Relaxed structures: F-43m BeS(111)A on R-3 CrI3(0001)

4 cells of BeS(111)A on 1 of CrI3(0001), with [1-10] along [11-20]; the film is strained by +0.2% and +0.2% in the plane and +0.1% along its normal. The learned potential PET-MAD placed the film on the substrate, for up to three pairs of terminations. DFT then relaxed up to 6 Å on each side of the interface, with the rest of the substrate held and the rest of the film rigid, and the same atoms of each slab alone.

The interface (32 Be, 8 Cr, 24 I and 32 S atoms), relaxed in r2SCAN+rVV10:
96
Lattice="6.8912 0 0 3.4456 5.9679 0 0 0 60.48" pbc="T T F"
I 2.23 0.103 6.812
I 5.687 1.88 6.812
I 2.42 3.985 6.812
Cr 0 0 8.38
Cr 3.446 1.989 8.369
I 4.65 0.109 9.937
I 1.216 1.886 9.937
I 4.471 3.972 9.937
I 5.865 1.996 13.474
I 9.121 4.082 13.474
I 5.687 5.858 13.474
Cr 0 0 15.03
Cr 6.891 3.979 15.042
I 7.917 1.983 16.598
I 4.65 4.088 16.598
I 8.107 5.865 16.598
I 2.42 0.006 20.135
I 5.676 2.092 20.135
I 2.241 3.869 20.135
Cr 3.446 1.989 21.703
Cr 6.891 3.979 21.692
I 8.095 2.099 23.26
I 4.661 3.876 23.26
I 7.917 5.962 23.26
I 2.229 0.102 26.797
I 5.689 1.881 26.798
I 2.42 3.987 26.798
Cr 0 0.001 28.37
Cr 3.446 1.989 28.35
I 4.651 0.118 29.929
I 1.222 1.884 29.929
I 4.466 3.972 29.93
Be 1.667 1.034 33.356
Be 5.301 1.01 33.36
Be 3.506 4.166 33.355
S 3.491 2.069 33.505
S 6.92 2.143 33.497
S 5.284 5.033 33.493
S 8.607 5.004 33.497
Be 6.931 2.075 35.604
Be 8.663 5.047 35.604
Be 5.224 5.059 35.602
Be 3.493 2.071 35.684
S 0.049 0.081 36.342
S 3.498 0.079 36.334
S 5.217 3.071 36.334
S 8.657 3.063 36.334
Be 0.048 0.082 38.439
Be 3.493 0.082 38.439
Be 1.771 3.066 38.439
Be 5.216 3.066 38.439
S 1.771 1.077 39.141
S 5.216 1.077 39.141
S 3.494 4.061 39.141
S 6.939 4.061 39.141
Be 1.771 1.077 41.249
Be 5.216 1.077 41.249
Be 3.494 4.061 41.249
Be 6.939 4.061 41.249
S 3.494 2.072 41.952
S 6.939 2.072 41.952
S 5.216 5.056 41.952
S 8.662 5.056 41.952
Be 3.494 2.072 44.06
Be 6.939 2.072 44.06
Be 5.216 5.056 44.06
Be 8.662 5.056 44.06
S 0.048 0.082 44.762
S 3.493 0.082 44.762
S 1.771 3.066 44.762
S 5.216 3.066 44.762
Be 0.048 0.082 46.87
Be 3.493 0.082 46.87
Be 1.771 3.066 46.87
Be 5.216 3.066 46.87
S 1.771 1.077 47.573
S 5.216 1.077 47.573
S 3.494 4.061 47.573
S 6.939 4.061 47.573
Be 1.77 1.08 49.662
Be 5.214 1.085 49.669
Be 3.495 4.061 49.67
Be 6.933 4.06 49.669
S 3.493 2.076 50.346
S 6.936 2.074 50.344
S 5.214 5.057 50.341
S 8.659 5.058 50.43
Be 3.593 2.136 52.427
Be 6.828 2.135 52.425
Be 5.211 4.936 52.422
Be 8.656 5.055 52.539
S 0.086 0.112 53.224
S 3.442 0.112 53.222
S 1.765 3.016 53.229
S 5.211 3.07 53.246
Be 1.764 1.077 53.681

The strained slab of F-43m BeS(111)A alone (32 Be and 32 S atoms), relaxed in r2SCAN+rVV10:
64
Lattice="6.8912 0 0 3.4456 5.9679 0 0 0 33.6" pbc="T T F"
Be 1.678 1.025 6.639
Be 5.314 1.025 6.639
Be 3.496 4.173 6.639
S 6.942 2.145 6.739
S 5.28 5.023 6.739
S 8.603 5.023 6.739
S 3.496 2.074 6.76
Be 6.941 2.079 8.85
Be 5.223 5.056 8.849
Be 8.659 5.056 8.85
Be 3.495 2.074 8.939
S 0.05 0.085 9.591
S 3.495 0.081 9.585
S 5.221 3.071 9.585
S 8.66 3.071 9.584
Be 3.493 0.086 11.687
Be 6.939 0.086 11.687
Be 5.216 3.07 11.687
Be 8.661 3.07 11.687
S 1.77 1.081 12.39
S 5.216 1.081 12.39
S 3.493 4.064 12.39
S 6.939 4.064 12.39
Be 1.77 1.081 14.498
Be 5.216 1.081 14.498
Be 3.493 4.064 14.498
Be 6.939 4.064 14.498
S 3.493 2.075 15.201
S 6.939 2.075 15.201
S 5.216 5.059 15.201
S 8.661 5.059 15.201
Be 3.493 2.075 17.309
Be 6.939 2.075 17.309
Be 5.216 5.059 17.309
Be 8.661 5.059 17.309
S 3.493 0.086 18.011
S 6.939 0.086 18.011
S 5.216 3.07 18.011
S 8.661 3.07 18.011
Be 3.493 0.086 20.119
Be 6.939 0.086 20.119
Be 5.216 3.07 20.119
Be 8.661 3.07 20.119
S 1.77 1.081 20.822
S 5.216 1.081 20.822
S 3.493 4.064 20.822
S 6.939 4.064 20.822
Be 1.769 1.084 22.911
Be 5.214 1.088 22.918
Be 3.495 4.064 22.919
Be 6.933 4.064 22.918
S 3.493 2.08 23.595
S 6.936 2.078 23.592
S 5.213 5.06 23.59
S 8.659 5.062 23.679
Be 3.593 2.14 25.676
Be 6.828 2.139 25.674
Be 5.211 4.939 25.671
Be 8.655 5.059 25.788
S 0.086 0.115 26.473
S 3.441 0.116 26.471
S 1.764 3.019 26.478
S 5.21 3.074 26.495
Be 1.764 1.081 26.93

The interface (32 Be, 8 Cr, 24 I and 32 S atoms), relaxed in r2SCAN+rVV10:
96
Lattice="6.8912 0 0 3.4456 5.9679 0 0 0 61.44" pbc="T T F"
I 2.23 0.103 6.708
I 5.687 1.88 6.708
I 2.42 3.985 6.708
Cr 0 0 8.276
Cr 3.446 1.989 8.265
I 4.65 0.109 9.833
I 1.216 1.886 9.833
I 4.471 3.972 9.833
I 5.865 1.996 13.37
I 9.121 4.082 13.37
I 5.687 5.858 13.37
Cr 0 0 14.927
Cr 6.891 3.979 14.938
I 7.917 1.983 16.495
I 4.65 4.088 16.495
I 8.107 5.865 16.495
I 2.42 0.006 20.032
I 5.676 2.092 20.032
I 2.241 3.869 20.032
Cr 3.446 1.989 21.6
Cr 6.891 3.979 21.589
I 8.095 2.099 23.157
I 4.661 3.876 23.157
I 7.917 5.962 23.157
I 2.227 0.1 26.696
I 5.684 1.875 26.688
I 2.417 3.987 26.693
Cr 3.444 1.992 28.248
Cr 6.886 0.001 28.262
I 4.664 0.115 29.825
I 1.212 1.886 29.825
I 4.459 3.961 29.816
S 5.999 5.277 32.83
Be 1.067 0.152 34.179
Be 4.027 0.156 34.188
Be 5.993 3.565 34.175
S 5.99 1.285 34.565
Be 2.544 3.276 34.908
S 2.542 1.305 35.148
S 4.252 4.263 35.14
S 7.728 4.263 35.146
Be 5.985 1.287 36.892
Be 2.538 1.291 37.224
Be 4.255 4.26 37.218
Be 7.717 4.265 37.221
S 4.297 2.256 37.828
S 7.672 2.26 37.827
S 9.434 5.305 37.825
S 5.983 5.258 37.872
Be 4.261 2.278 39.942
Be 7.706 2.278 39.942
Be 5.984 5.262 39.942
Be 9.429 5.262 39.942
S 0.815 0.289 40.644
S 4.261 0.289 40.644
S 2.538 3.273 40.644
S 5.984 3.273 40.644
Be 0.815 0.289 42.752
Be 4.261 0.289 42.752
Be 2.538 3.273 42.752
Be 5.984 3.273 42.752
S 2.538 1.283 43.455
S 5.984 1.283 43.455
S 4.261 4.267 43.455
S 7.706 4.267 43.455
Be 2.538 1.283 45.563
Be 5.984 1.283 45.563
Be 4.261 4.267 45.563
Be 7.706 4.267 45.563
S 4.261 2.278 46.265
S 7.706 2.278 46.265
S 5.984 5.262 46.265
S 9.429 5.262 46.265
Be 4.261 2.278 48.373
Be 7.706 2.278 48.373
Be 5.984 5.262 48.373
Be 9.429 5.262 48.373
S 0.815 0.289 49.076
S 4.261 0.289 49.076
S 2.538 3.273 49.076
S 5.984 3.273 49.076
Be 0.813 0.268 51.174
Be 4.258 0.29 51.167
Be 2.553 3.285 51.174
Be 5.963 3.285 51.174
S 2.519 1.294 51.881
S 5.998 1.295 51.881
S 4.258 4.268 51.855
S 7.704 4.25 51.882
Be 2.902 1.071 53.903
Be 5.611 1.071 53.905
Be 7.703 4.688 53.905
Be 4.255 4.266 53.967
S 4.256 2.293 54.745
S 5.965 5.253 54.741
S 9.438 5.254 54.745

The strained slab of F-43m BeS(111)A alone (32 Be and 32 S atoms), relaxed in r2SCAN+rVV10:
64
Lattice="6.8912 0 0 3.4456 5.9679 0 0 0 35.84" pbc="T T F"
S 5.979 5.26 6.944
Be 1.063 0.141 8.309
Be 4.004 0.141 8.31
Be 5.98 3.562 8.308
S 5.979 1.281 8.701
Be 2.534 3.271 9.04
S 2.533 1.301 9.275
S 4.24 4.255 9.276
S 7.719 4.256 9.276
Be 5.979 1.281 11.023
Be 2.533 1.291 11.351
Be 4.247 4.26 11.351
Be 7.71 4.26 11.351
S 4.289 2.256 11.958
S 7.667 2.256 11.958
S 5.979 5.259 12.001
S 9.424 5.299 11.958
Be 4.254 2.276 14.072
Be 7.7 2.276 14.072
Be 5.977 5.26 14.072
Be 9.423 5.26 14.072
S 0.809 0.287 14.774
S 4.254 0.287 14.774
S 2.532 3.271 14.774
S 5.977 3.271 14.774
Be 0.809 0.287 16.882
Be 4.254 0.287 16.882
Be 2.532 3.271 16.882
Be 5.977 3.271 16.882
S 2.532 1.282 17.585
S 5.977 1.282 17.585
S 4.254 4.266 17.585
S 7.7 4.266 17.585
Be 2.532 1.282 19.693
Be 5.977 1.282 19.693
Be 4.254 4.266 19.693
Be 7.7 4.266 19.693
S 4.254 2.276 20.395
S 7.7 2.276 20.395
S 5.977 5.26 20.395
S 9.423 5.26 20.395
Be 4.254 2.276 22.503
Be 7.7 2.276 22.503
Be 5.977 5.26 22.503
Be 9.423 5.26 22.503
S 0.809 0.287 23.206
S 4.254 0.287 23.206
S 2.532 3.271 23.206
S 5.977 3.271 23.206
Be 0.806 0.267 25.304
Be 4.252 0.288 25.297
Be 2.546 3.283 25.304
Be 5.957 3.283 25.304
S 2.513 1.293 26.011
S 5.992 1.293 26.011
S 7.698 4.248 26.012
S 4.252 4.266 25.985
Be 2.896 1.069 28.033
Be 5.604 1.069 28.035
Be 7.696 4.686 28.035
Be 4.248 4.265 28.097
S 4.249 2.292 28.875
S 5.959 5.251 28.871
S 9.431 5.252 28.875
